Relaxed structures from a DFT study of these cases:
- an O vacancy with added NH near the interface of amorphous Al2O3 on amorphous In3GaZn2O8
- an O vacancy near the interface of amorphous Al2O3 on amorphous In3GaZn2O8

They can include metastable forms and reference structures, such as a clean host or a free molecule. Learned potentials proposed many of the starting structures, and made any amorphous part.

A periodic cell (Al52Ga10HIn30NO157Zn20, charge +1, net moment 1 μB), relaxed in HSE06:
271
Lattice="11 0 0 0 11 0 0 0 26.1985" pbc="T T T"
O 0.32 10.062 0.207
O 7.521 9.467 0.256
In 8.25 3.518 0.389
O 5.533 7.179 0.627
In 2.571 3.764 0.65
Zn 6.902 0.227 0.801
Zn 3.583 0.347 0.764
O 9.231 5.171 1.033
Ga 5.737 5.295 1.05
In 3.463 7.467 1.092
O 1.309 7.709 1.143
In 9.369 9.094 1.084
O 5.98 3.2 1.153
O 3.863 5.226 1.42
In 0.092 6.011 1.413
Zn 0.058 2.43 1.604
O 9.187 2.262 1.717
O 3.264 9.682 1.747
O 3.303 2.045 1.918
Zn 1.325 9.704 1.943
O 1.042 3.993 2.276
O 5.858 0.137 2.449
O 9.451 7.495 2.418
O 0.864 0.799 2.566
O 8.859 10.501 2.59
Zn 8.458 5.731 2.724
In 5.351 2.139 2.792
O 6.516 5.664 2.773
O 3.924 7.276 3.151
Zn 4.128 5.186 3.411
Ga 10.335 0.097 3.494
Ga 2.351 1.529 3.459
Zn 8.885 2.719 3.543
O 0.573 6.515 3.629
O 0.252 9.445 3.638
In 4.272 9.457 3.567
O 7.163 1.978 3.96
O 9.443 4.505 4.035
Ga 10.203 7.744 4.118
In 7.266 10.704 4.149
O 4.716 3.518 4.218
O 6.136 8.945 4.215
O 3.543 0.363 4.296
In 0.648 4.452 4.32
Zn 2.328 7.111 4.29
O 10.03 1.471 4.626
In 6.42 6.916 4.583
O 2.667 5.278 4.837
O 1.772 2.578 4.86
O 8.534 7.141 5.016
O 2.968 8.704 5.233
Zn 1.197 9.473 5.375
In 6.348 2.896 5.634
O 8.809 10.161 5.607
O 6.856 5.002 5.697
O 10.831 8.113 5.907
Zn 4.361 0.513 6.045
O 6.391 0.506 6.018
In 3.175 3.825 6.125
In 8.961 5.022 6.054
O 0.099 4.851 6.319
O 5.212 6.988 6.312
In 9.115 1.04 6.48
Zn 1.183 1.556 6.466
O 4.57 2.386 6.634
O 8.152 2.971 6.785
In 8.856 8.415 6.833
O 1.252 10.642 6.854
Zn 0.388 6.591 7.061
In 3.906 8.301 7.126
Zn 5.867 5.484 7.32
O 10.635 1.873 7.513
O 4.332 10.334 7.641
O 2.151 2.817 7.686
O 9.355 6.457 7.65
O 1.796 7.796 7.867
O 7.2 8.779 8.043
In 6.449 10.786 8.033
O 4.196 4.708 8.097
Ga 0.939 9.495 8.215
O 8.36 0.588 8.434
In 4.013 2.571 8.702
O 10.198 9.226 8.846
In 7.802 2.801 8.877
O 6.857 4.836 8.94
O 5.958 1.745 8.962
In 0.385 3.008 8.981
O 4.369 8.083 9.248
Zn 8.652 5.642 9.251
O 9.52 3.9 9.704
Zn 2.334 7.583 9.798
O 1.835 9.72 9.83
In 6.55 8.188 9.929
In 3.958 10.166 9.884
O 3.253 1.148 10.049
In 4.855 5.223 10.03
In 9.288 0.117 10.208
O 6.061 10.217 10.233
O 1.785 3.693 10.32
O 10.839 1.433 10.439
O 8.514 7.226 10.446
Ga 10.157 8.102 10.359
O 0.556 6.965 10.575
Zn 1.473 0.465 10.683
O 4.622 3.303 10.772
Zn 6.018 1.687 10.944
O 8.03 1.772 10.896
O 3.225 6.325 11.024
O 6.005 6.514 11.169
Ga 2.964 2.732 11.527
In 1.43 5.306 11.599
O 9.873 9.531 11.587
In 9.426 3.043 11.791
O 3.699 9.518 12.026
Zn 7.858 6.407 12.166
O 2.059 1.31 12.349
In 4.463 7.476 12.326
O 10.843 4.37 12.576
O 7.97 4.512 12.611
O 5.401 1.215 12.683
O 6.209 8.554 12.725
O 2.732 4.101 12.775
Zn 5.51 10.338 12.775
H 5.525 4.146 12.931
O 9.997 1.555 13.351
Ga 9.931 8.9 13.358
O 8.664 7.551 13.564
Ga 0.825 1.396 13.666
O 0.615 8.201 13.75
In 2.426 9.4 13.659
N 5.248 3.877 13.877
O 3.366 7.5 14.035
Ga 5.878 2.074 14.211
Al 0.129 4.267 14.299
Al 7.948 4.263 14.332
Zn 3.448 4.557 14.439
O 7.637 2.549 14.607
In 7.109 8.559 14.599
O 1.249 10.858 14.564
O 6.375 10.509 14.678
O 0.934 2.812 14.805
O 1.29 5.464 14.786
O 9.407 9.924 14.846
O 9.553 4.655 15.039
Al 0.814 7.113 15.144
In 9.104 1.102 15.242
O 7.246 5.593 15.343
O 3.116 9.442 15.688
O 5.212 1.614 15.915
O 3.966 5.814 15.939
O 10.227 7.281 15.931
Al 3.65 7.681 15.91
O 5.621 7.665 15.913
Al 8.909 6.09 16.04
Al 6.116 0.1 16.298
O 2.928 3.564 16.311
Al 1.825 10.511 16.28
Al 5.701 5.836 16.378
Al 9.751 8.978 16.354
O 1.939 7.135 16.464
Al 1.189 2.64 16.603
Al 2.201 5.276 16.631
O 8.073 8.348 16.614
O 10.322 2.08 16.706
O 7.808 0.406 16.799
O 2.04 1.132 16.875
Al 4.452 2.887 16.968
O 0.277 9.736 16.95
O 0.541 4.303 17.123
O 5.69 4.166 17.167
O 5.493 9.855 17.371
Al 9.747 3.59 17.472
O 8.838 5.161 17.538
Al 6.482 8.249 17.49
O 7.997 2.894 17.866
O 6.571 6.388 17.947
O 3.94 7.784 17.902
Al 7.206 4.464 18.108
O 2.582 10.252 18.208
Al 7.887 1.236 18.367
O 2.475 5.331 18.402
Al 4.099 9.441 18.368
O 4.167 2.032 18.457
Al 2.506 1.123 18.727
Al 0.821 9.625 18.688
O 1.38 2.572 18.768
Al 2.688 6.99 18.887
Al 1.071 4.398 19.081
O 6.432 0.616 19.166
O 10.147 3.494 19.245
O 1.309 8.02 19.198
O 6.773 8.548 19.236
O 10.123 9.106 19.26
O 9.308 0.883 19.366
O 10.988 5.766 19.466
O 0.779 0.22 19.562
Al 10.855 1.859 19.56
Al 7.166 6.816 19.693
O 7.441 4.78 19.865
Al 10.63 7.454 19.919
Al 5.043 1.571 19.975
Al 9.383 5.064 19.979
O 8.878 6.835 20.026
O 4.502 9.411 20.149
Al 6.343 10.011 20.302
Al 9.451 10.357 20.266
O 3.321 0.908 20.406
O 3.402 6.801 20.508
O 1.818 4.315 20.875
O 5.893 6.426 20.884
O 5.871 2.872 20.967
O 7.94 10.222 21.064
O 0.429 1.916 21.279
Al 6.085 4.673 21.334
Al 4.777 7.796 21.281
O 5.54 0.409 21.393
Al 0.927 0.204 21.481
Al 3.764 10.518 21.491
Al 2.903 5.526 21.607
O 0.089 7.461 21.636
O 2.054 9.845 21.559
O 9.779 4.67 21.654
O 10.382 10.419 21.737
O 6.118 8.829 21.955
Al 1.349 3.122 22.086
O 4.315 4.608 22.21
Al 6.463 1.724 22.304
Al 1.655 8.169 22.383
Al 0.058 5.782 22.53
O 3.581 8.266 22.578
O 8.125 2.307 22.697
Al 7.51 9.595 22.655
O 7.133 4.868 22.841
O 1.838 6.317 22.768
O 2.728 2.437 23.016
Al 8.77 4.104 22.991
O 0.601 4.067 23.323
O 3.945 10.934 23.296
O 0.983 0.43 23.435
Al 10.401 9.996 23.431
Al 4.104 3.43 23.522
O 8.926 8.909 23.469
O 6.997 0.098 23.573
O 5.545 2.409 23.693
O 9.782 5.903 23.788
Al 2.614 0.879 23.882
O 0.698 8.812 23.861
O 4.952 6.438 24.119
Al 6.502 5.771 24.248
Al 4.09 7.908 24.209
Al 8.489 1.49 24.254
Al 5.375 10.81 24.343
Al 9.195 7.394 24.422
O 9.791 0.32 24.558
O 9.307 3.367 24.603
O 7.501 7.127 24.841
O 5.335 9.105 24.807
Al 0.043 3.838 24.955
Al 0.493 0.597 25.349
O 3.98 3.398 25.307
O 2.769 8.052 25.35
O 2.312 0.619 25.554
Al 5.656 2.591 25.597
O 6.571 4.625 25.597
Al 0.968 8.41 25.623
O 7.426 1.793 25.655
O 5.159 0.764 25.83
O 0.412 2.316 25.847
O 10.207 7.785 25.804
Al 6.492 8.218 25.818
O 0.995 4.924 25.973

A periodic cell (Al52Ga10HIn30NO157Zn20), relaxed in HSE06:
271
Lattice="11 0 0 0 11 0 0 0 26.1985" pbc="T T T"
O 0.32 10.062 0.203
O 7.52 9.463 0.257
In 8.259 3.512 0.375
O 5.537 7.179 0.632
In 2.574 3.765 0.654
Zn 6.895 0.222 0.8
Zn 3.577 0.351 0.763
O 9.232 5.167 1.032
Ga 5.742 5.293 1.053
In 3.464 7.466 1.089
O 1.308 7.709 1.135
In 9.368 9.089 1.089
O 5.976 3.195 1.151
O 3.868 5.225 1.423
In 0.093 6.009 1.408
Zn 0.06 2.416 1.602
O 9.187 2.26 1.713
O 3.268 9.683 1.743
O 3.307 2.042 1.92
Zn 1.329 9.706 1.941
O 1.046 3.981 2.268
O 9.46 7.486 2.417
O 5.865 0.131 2.451
O 0.873 0.796 2.574
O 8.869 10.493 2.598
Zn 8.467 5.716 2.731
In 5.359 2.134 2.795
O 6.523 5.665 2.774
O 3.923 7.281 3.142
Zn 4.154 5.191 3.421
Ga 10.344 0.087 3.508
Ga 2.362 1.528 3.469
Zn 8.892 2.71 3.543
O 0.588 6.505 3.612
O 0.265 9.439 3.637
In 4.284 9.454 3.563
O 7.17 1.97 3.961
O 9.456 4.495 4.034
Ga 10.218 7.731 4.119
O 4.739 3.518 4.215
O 6.151 8.942 4.212
In 7.282 10.702 4.167
O 3.561 0.362 4.295
In 0.669 4.445 4.313
Zn 2.337 7.108 4.295
O 10.033 1.468 4.627
In 6.457 6.917 4.597
O 2.689 5.275 4.838
O 1.791 2.581 4.869
O 8.561 7.143 5.021
O 2.977 8.707 5.229
Zn 1.21 9.477 5.381
In 6.355 2.891 5.639
O 8.837 10.163 5.621
O 6.885 4.999 5.695
O 10.863 8.098 5.896
O 6.408 0.505 6.025
Zn 4.376 0.508 6.051
In 8.989 4.995 6.066
In 3.179 3.847 6.167
O 0.131 4.859 6.295
O 5.209 6.959 6.291
In 9.149 1.037 6.506
Zn 1.197 1.578 6.493
O 4.572 2.384 6.634
O 8.148 2.958 6.793
In 8.91 8.412 6.863
O 1.216 10.655 6.858
Zn 0.413 6.583 7.065
In 3.928 8.287 7.122
Zn 5.893 5.479 7.321
O 10.634 1.996 7.471
O 4.357 10.314 7.622
O 2.168 2.82 7.719
O 9.381 6.424 7.651
O 1.827 7.78 7.856
O 7.21 8.757 8.011
In 6.482 10.777 8.039
O 4.215 4.703 8.091
Ga 0.962 9.479 8.214
O 8.402 0.575 8.463
In 4.034 2.552 8.717
O 10.222 9.142 8.784
In 7.822 2.799 8.895
O 6.873 4.836 8.938
O 5.987 1.741 8.969
In 0.399 2.991 9.043
O 4.397 8.061 9.231
Zn 8.676 5.627 9.266
O 9.522 3.884 9.741
Zn 2.338 7.568 9.803
O 1.859 9.682 9.824
In 6.577 8.173 9.909
In 3.994 10.13 9.882
O 3.305 1.095 10.019
In 4.864 5.224 10.035
O 6.103 10.201 10.2
In 9.275 0.155 10.29
Ga 10.178 8.096 10.345
O 10.907 1.358 10.369
O 1.799 3.713 10.366
O 8.534 7.228 10.43
O 0.571 6.96 10.601
Zn 1.546 0.453 10.677
O 4.62 3.3 10.765
O 8.026 1.789 10.924
Zn 6.006 1.665 10.959
O 3.239 6.325 11.026
O 6.02 6.524 11.15
Ga 2.982 2.796 11.588
O 9.89 9.536 11.564
In 1.449 5.322 11.68
In 9.351 3.105 11.885
O 3.701 9.511 12.021
Zn 7.879 6.434 12.167
O 2.097 1.341 12.34
In 4.481 7.465 12.333
O 10.848 4.372 12.596
O 7.989 4.567 12.603
O 5.362 1.212 12.689
O 6.209 8.553 12.732
O 2.78 4.152 12.837
Zn 5.481 10.335 12.843
H 5.531 4.096 12.979
O 10.014 1.514 13.276
Ga 9.931 8.934 13.351
O 8.668 7.597 13.537
Ga 0.83 1.41 13.63
In 2.42 9.387 13.656
O 0.599 8.211 13.768
N 5.602 3.986 13.99
O 3.371 7.514 14.029
Ga 5.859 2.111 14.202
Al 0.041 4.26 14.332
Al 7.562 4.255 14.295
Zn 3.731 4.456 14.432
O 7.671 2.464 14.547
O 1.255 10.871 14.536
In 7.103 8.529 14.618
O 6.334 10.468 14.69
O 0.881 2.801 14.801
O 1.186 5.472 14.821
O 9.421 9.955 14.834
O 9.439 4.544 15.047
In 9.111 1.117 15.215
Al 0.751 7.122 15.169
O 7.259 5.703 15.399
O 3.098 9.45 15.691
O 5.205 1.615 15.918
O 3.957 5.822 15.93
O 10.15 7.282 15.944
Al 3.632 7.688 15.901
O 5.59 7.694 15.937
Al 8.936 5.971 16.015
Al 6.108 0.102 16.291
O 2.929 3.554 16.284
Al 1.801 10.516 16.256
Al 5.694 5.868 16.383
Al 9.707 9.004 16.352
O 1.921 7.147 16.451
Al 1.173 2.63 16.583
Al 2.199 5.27 16.553
O 8.018 8.517 16.641
O 10.317 2.04 16.729
O 7.791 0.425 16.792
O 2.033 1.129 16.866
O 0.261 9.735 16.939
Al 4.453 2.893 16.958
O 0.516 4.277 17.117
O 5.682 4.188 17.175
O 5.465 9.888 17.398
Al 9.724 3.566 17.45
Al 6.465 8.29 17.501
O 8.844 5.157 17.58
O 7.976 2.9 17.864
O 3.917 7.793 17.902
O 6.566 6.414 17.963
Al 7.196 4.478 18.11
O 2.558 10.261 18.22
Al 7.875 1.238 18.354
O 2.453 5.327 18.352
Al 4.071 9.447 18.369
O 4.16 2.044 18.454
Al 2.503 1.129 18.711
Al 0.802 9.626 18.675
O 1.374 2.564 18.771
Al 2.661 6.979 18.855
Al 1.057 4.393 19.04
O 6.428 0.63 19.184
O 10.136 3.487 19.235
O 1.291 8.02 19.188
O 6.754 8.563 19.255
O 10.107 9.107 19.258
O 9.288 0.887 19.37
Al 10.843 1.857 19.549
O 10.986 5.764 19.466
O 0.75 0.211 19.568
Al 7.156 6.83 19.689
O 7.423 4.781 19.871
Al 10.618 7.454 19.908
Al 5.033 1.582 19.967
Al 9.374 5.061 19.951
O 8.869 6.834 20.022
O 4.486 9.42 20.155
Al 6.332 10.028 20.301
Al 9.44 10.361 20.262
O 3.312 0.915 20.4
O 3.388 6.799 20.482
O 1.818 4.311 20.857
O 5.885 6.439 20.89
O 5.852 2.884 20.966
O 7.931 10.224 21.07
O 0.418 1.914 21.277
Al 6.082 4.686 21.324
Al 4.761 7.806 21.261
O 5.527 0.42 21.402
Al 0.912 0.202 21.469
Al 3.754 10.53 21.486
O 9.763 4.671 21.639
Al 2.894 5.526 21.586
O 0.077 7.467 21.628
O 2.047 9.85 21.566
O 10.37 10.417 21.739
O 6.096 8.84 21.968
Al 1.345 3.124 22.067
O 4.306 4.617 22.21
Al 6.447 1.742 22.291
Al 1.645 8.164 22.374
Al 0.045 5.78 22.509
O 3.568 8.246 22.573
O 8.112 2.302 22.693
Al 7.501 9.59 22.652
O 7.126 4.865 22.84
O 1.825 6.311 22.75
O 2.722 2.437 23.011
Al 8.764 4.098 22.98
O 0.593 4.062 23.309
O 3.934 10.93 23.297
O 0.972 0.427 23.439
Al 10.394 9.991 23.428
Al 4.096 3.435 23.517
O 8.918 8.905 23.467
O 7 0.093 23.584
O 5.537 2.412 23.691
O 9.783 5.907 23.779
Al 2.604 0.879 23.878
O 0.691 8.806 23.858
O 4.948 6.433 24.139
Al 8.457 1.455 24.24
Al 6.499 5.766 24.248
Al 4.087 7.903 24.202
Al 5.368 10.807 24.339
Al 9.194 7.392 24.418
O 9.778 0.311 24.556
O 9.301 3.375 24.595
O 7.499 7.122 24.84
O 5.33 9.102 24.807
Al 0.039 3.836 24.943
Al 0.484 0.596 25.341
O 3.975 3.399 25.304
O 2.767 8.053 25.345
O 2.306 0.626 25.553
Al 5.651 2.591 25.596
O 6.572 4.622 25.598
Al 0.965 8.41 25.619
O 7.42 1.789 25.652
O 5.153 0.762 25.825
O 0.398 2.313 25.84
O 10.203 7.786 25.803
Al 6.49 8.214 25.816
O 0.994 4.918 25.967

A periodic cell (Al52Ga10In30O158Zn20), relaxed in r2SCAN:
270
Lattice="11 0 0 0 11 0 0 0 26.1985" pbc="T T T"
O 0.356 10.05 0.204
O 7.565 9.459 0.253
In 8.211 3.526 0.409
O 5.428 7.107 0.356
In 2.551 3.702 0.631
Zn 3.654 0.308 0.76
Zn 7.016 0.255 0.808
O 9.195 5.204 0.944
Ga 5.699 5.261 0.978
O 6.018 3.216 1.101
In 3.43 7.423 1.121
In 9.426 9.101 1.103
O 1.303 7.713 1.163
O 3.838 5.192 1.384
In 0.085 5.993 1.446
Zn 0.052 2.368 1.649
O 9.181 2.234 1.672
O 3.287 9.644 1.709
O 3.303 2.017 1.867
Zn 1.355 9.732 1.966
O 1.028 3.944 2.265
O 5.866 0.12 2.366
O 9.451 7.465 2.394
O 8.862 10.547 2.535
O 0.873 0.755 2.575
O 6.508 5.697 2.647
Zn 8.439 5.727 2.684
In 5.348 2.12 2.753
O 3.97 7.232 3.145
Ga 2.359 1.535 3.448
Zn 4.145 5.177 3.399
Zn 8.889 2.734 3.508
In 4.295 9.452 3.548
Ga 10.31 0.062 3.561
O 0.576 6.479 3.605
O 0.226 9.406 3.597
O 7.179 1.973 3.894
O 9.434 4.523 3.979
Ga 10.198 7.702 4.106
In 7.265 10.708 4.109
O 3.603 0.387 4.222
O 4.742 3.521 4.153
O 6.172 8.922 4.16
In 0.649 4.402 4.322
Zn 2.326 7.097 4.275
O 10.076 1.541 4.588
In 6.401 6.884 4.558
O 2.659 5.27 4.797
O 1.806 2.569 4.868
O 8.534 7.126 4.989
O 2.959 8.712 5.154
Zn 1.183 9.458 5.327
O 8.905 10.185 5.48
In 6.341 2.889 5.589
O 6.837 5 5.673
O 6.371 0.508 5.949
O 10.854 8.078 5.877
Zn 4.325 0.524 6.005
In 8.95 5.018 6.037
In 3.163 3.918 6.201
O 0.098 4.803 6.323
O 5.143 6.92 6.256
In 9.148 1.058 6.439
Zn 1.226 1.536 6.46
O 4.544 2.394 6.584
O 8.173 2.975 6.732
In 8.882 8.43 6.795
O 1.315 10.615 6.804
Zn 0.378 6.549 7.072
In 3.865 8.271 7.069
Zn 5.849 5.481 7.332
O 10.688 1.742 7.557
O 9.354 6.453 7.635
O 4.302 10.334 7.588
O 2.136 2.819 7.697
O 1.771 7.772 7.828
O 7.152 8.787 7.912
In 6.422 10.792 7.972
O 4.186 4.697 8.121
Ga 0.902 9.478 8.159
O 8.338 0.588 8.362
In 4.021 2.525 8.662
In 7.776 2.781 8.83
O 10.146 9.201 8.771
O 5.943 1.678 8.946
O 6.842 4.827 8.949
In 0.387 2.997 8.986
Zn 8.663 5.615 9.238
O 4.336 8.041 9.179
O 9.509 3.87 9.657
Zn 2.317 7.536 9.749
In 6.535 8.106 9.776
O 1.756 9.691 9.801
In 3.878 10.118 9.773
O 3.176 1.106 10.024
In 9.251 0.056 10.145
In 4.873 5.175 10.125
Ga 10.148 8.076 10.31
O 6.001 10.126 10.266
O 1.828 3.642 10.364
O 8.512 7.2 10.422
O 10.777 1.432 10.48
O 0.531 6.91 10.498
Zn 1.379 0.402 10.691
O 4.643 3.195 10.69
O 7.984 1.717 10.885
Zn 6.044 1.822 11.001
O 3.188 6.323 11.014
O 6.042 6.564 11.182
Ga 3.011 2.582 11.436
In 1.413 5.3 11.573
O 9.905 9.495 11.561
In 9.415 2.962 11.729
O 3.643 9.43 11.948
Zn 7.862 6.396 12.162
In 4.493 7.413 12.343
Zn 5.507 10.306 12.253
O 2.056 1.258 12.351
O 10.907 4.178 12.46
O 8.015 4.49 12.588
O 5.384 1.154 12.717
O 3.071 4.025 12.755
O 4.424 4.725 12.898
O 6.124 8.647 12.895
Ga 9.933 8.88 13.322
O 10.016 1.574 13.424
O 8.637 7.545 13.599
Ga 0.848 1.426 13.687
O 0.662 8.319 13.734
In 2.473 9.475 13.652
O 3.393 7.46 14.097
Al 0.115 4.265 14.183
O 1.224 5.617 14.198
Al 7.935 4.204 14.297
Zn 3.254 5.398 14.285
Ga 6.063 1.419 14.371
O 7.564 2.506 14.594
In 7.136 8.75 14.649
O 1.302 10.924 14.629
O 1.064 2.913 14.744
O 9.41 9.905 14.829
O 9.574 4.634 15.002
Al 0.841 7.115 15.026
O 6.559 10.739 15.032
In 9.165 1.104 15.29
O 7.246 5.543 15.316
O 3.104 9.412 15.725
Al 8.914 6.161 15.94
O 10.286 7.295 15.854
O 4.039 5.81 16.037
Al 3.676 7.695 15.991
O 5.653 7.682 15.958
O 5.269 1.62 16.071
Al 9.804 8.982 16.336
Al 1.855 10.537 16.323
O 2.969 3.582 16.442
Al 5.775 5.838 16.385
O 1.955 6.954 16.35
Al 1.303 2.696 16.537
O 8.134 8.293 16.62
O 10.462 2.164 16.674
Al 6.277 0.268 16.822
O 2.058 1.159 16.932
Al 2.39 5.243 16.854
O 8.121 0.336 16.957
Al 4.501 2.914 17.025
O 0.319 9.721 16.984
O 0.673 4.386 17.101
O 5.758 4.175 17.2
Al 9.885 3.716 17.378
O 8.932 5.274 17.48
Al 6.547 8.226 17.513
O 5.551 9.801 17.474
O 8.171 2.984 17.687
Al 7.321 4.496 18.038
O 6.632 6.371 17.956
O 3.896 7.768 17.952
O 2.608 10.259 18.235
Al 8.069 1.4 18.361
Al 4.119 9.427 18.418
O 4.096 2.131 18.535
O 2.578 5.357 18.598
O 6.393 0.981 18.67
Al 0.876 9.622 18.727
Al 2.526 1.16 18.777
O 1.423 2.614 18.882
Al 2.807 7.005 19.128
O 10.194 3.539 19.198
Al 1.127 4.406 19.168
O 1.387 8.018 19.281
O 6.822 8.472 19.266
O 10.183 9.106 19.302
O 9.309 0.967 19.515
O 0.047 5.783 19.49
O 0.778 0.247 19.573
Al 10.884 1.908 19.585
Al 7.221 6.762 19.7
O 7.543 4.722 19.821
Al 5.105 1.547 19.902
Al 9.448 5.057 19.99
Al 10.67 7.455 19.959
O 8.924 6.818 20.079
O 4.521 9.401 20.155
Al 9.459 10.357 20.275
O 3.383 0.828 20.443
Al 6.305 9.71 20.47
O 3.503 6.764 20.741
O 5.936 2.835 20.941
O 5.99 6.323 20.905
O 1.797 4.321 20.974
O 7.965 10.047 21.034
O 5.81 0.377 21.162
O 0.388 1.924 21.323
Al 6.193 4.581 21.286
Al 0.89 0.211 21.485
O 1.942 9.794 21.504
Al 3.665 10.329 21.465
O 9.857 4.635 21.658
Al 2.918 5.451 21.735
O 0.117 7.421 21.683
Al 4.913 7.455 21.799
O 10.341 10.445 21.777
Al 1.327 3.093 22.143
O 6.175 8.737 22.054
Al 6.575 1.654 22.234
O 4.356 4.533 22.256
Al 1.656 8.16 22.423
Al 0.098 5.759 22.572
O 3.557 8.456 22.629
O 8.201 2.306 22.683
Al 7.599 9.561 22.688
O 7.189 4.839 22.809
O 1.88 6.323 22.869
O 2.721 2.377 22.998
Al 8.834 4.117 23.009
O 4.031 10.961 23.186
O 1.011 0.392 23.421
O 0.631 4.062 23.387
O 7.054 0.078 23.515
Al 4.139 3.294 23.48
O 8.989 8.892 23.521
Al 10.444 10.007 23.467
O 5.583 2.284 23.634
O 5.075 6.707 23.568
Al 2.656 0.811 23.843
O 9.759 5.863 23.786
O 0.728 8.81 23.889
Al 6.487 5.806 24.133
Al 8.584 1.543 24.264
Al 4.099 8.043 24.252
Al 5.43 10.888 24.302
Al 9.205 7.358 24.453
O 9.845 0.338 24.593
O 9.348 3.339 24.624
O 7.482 7.13 24.803
O 5.36 9.183 24.825
Al 0.065 3.831 25.016
O 3.991 3.355 25.252
Al 0.558 0.583 25.381
O 6.437 4.628 25.448
O 2.776 7.998 25.355
O 2.379 0.535 25.517
O 7.452 1.794 25.619
Al 5.676 2.587 25.555
Al 0.98 8.386 25.646
O 5.185 0.786 25.807
O 10.23 7.751 25.812
Al 6.516 8.25 25.811
O 0.518 2.311 25.875
O 1.003 4.957 25.984
